Relaxed point defects in CuSi (Immm)

Each is one defect in a periodic cell, named by the atoms that it adds and removes. Nearby atoms may have rearranged, and its site needn't be the most stable one. Unless it was free, the lattice is the bulk crystal's, which may come from another functional.

Sn in place of one Si atom (Cu30Si29Sn), relaxed in r2SCAN:
60
Lattice="6.2795 5.4611 6.0421 -6.2795 5.4611 6.0421 -6.2795 -5.4611 6.0421" pbc="T T T"
Cu 0 0 2.118
Cu -3.796 -1.838 3.831
Cu -3.796 1.838 3.831
Cu -1.307 1.888 3.76
Cu 1.307 1.888 3.76
Si -2.628 0 4.805
Si -2.523 3.648 4.841
Si 0 3.63 4.825
Si 2.523 3.648 4.841
Si -5.02 -3.636 4.858
Si -5.02 3.636 4.858
Sn 0 0 4.978
Si -5.02 -3.629 7.244
Si -5.029 0 7.239
Si -2.508 0 7.227
Si -5.02 3.629 7.244
Si -2.511 3.646 7.238
Si 0 3.641 7.231
Si 2.511 3.646 7.238
Si 0 0 7.522
Cu -6.28 -1.809 8.237
Cu -3.763 -1.804 8.222
Cu -6.28 1.809 8.237
Cu -3.763 1.804 8.222
Cu -3.771 5.461 8.248
Cu -1.253 5.461 8.227
Cu 1.253 5.461 8.227
Cu 3.771 5.461 8.248
Cu -1.269 1.854 8.272
Cu 1.269 1.854 8.272
Cu -7.586 3.573 9.802
Cu -4.973 3.573 9.802
Cu -10.047 0 9.906
Cu -7.535 0 9.882
Cu -5.024 0 9.882
Cu -2.512 0 9.906
Cu -2.484 3.623 9.873
Cu 0 3.642 9.896
Cu -2.484 7.299 9.873
Cu 0 7.28 9.896
Cu 0 0 9.97
Si -3.652 5.461 10.848
Si -8.802 1.813 10.883
Si -6.28 1.831 10.868
Si -3.757 1.813 10.883
Si -1.259 1.825 10.9
Si -1.235 5.461 10.885
Si 1.235 5.461 10.885
Si -1.259 9.097 10.9
Si -8.79 1.816 13.28
Si -6.28 1.82 13.273
Si -3.769 1.816 13.28
Si -1.259 1.832 13.286
Si -3.771 5.461 13.269
Si -1.25 5.461 13.281
Si -1.259 9.09 13.286
Cu -7.549 3.607 14.314
Cu -5.01 3.607 14.314
Cu -2.517 3.657 14.264
Cu -2.517 7.266 14.264
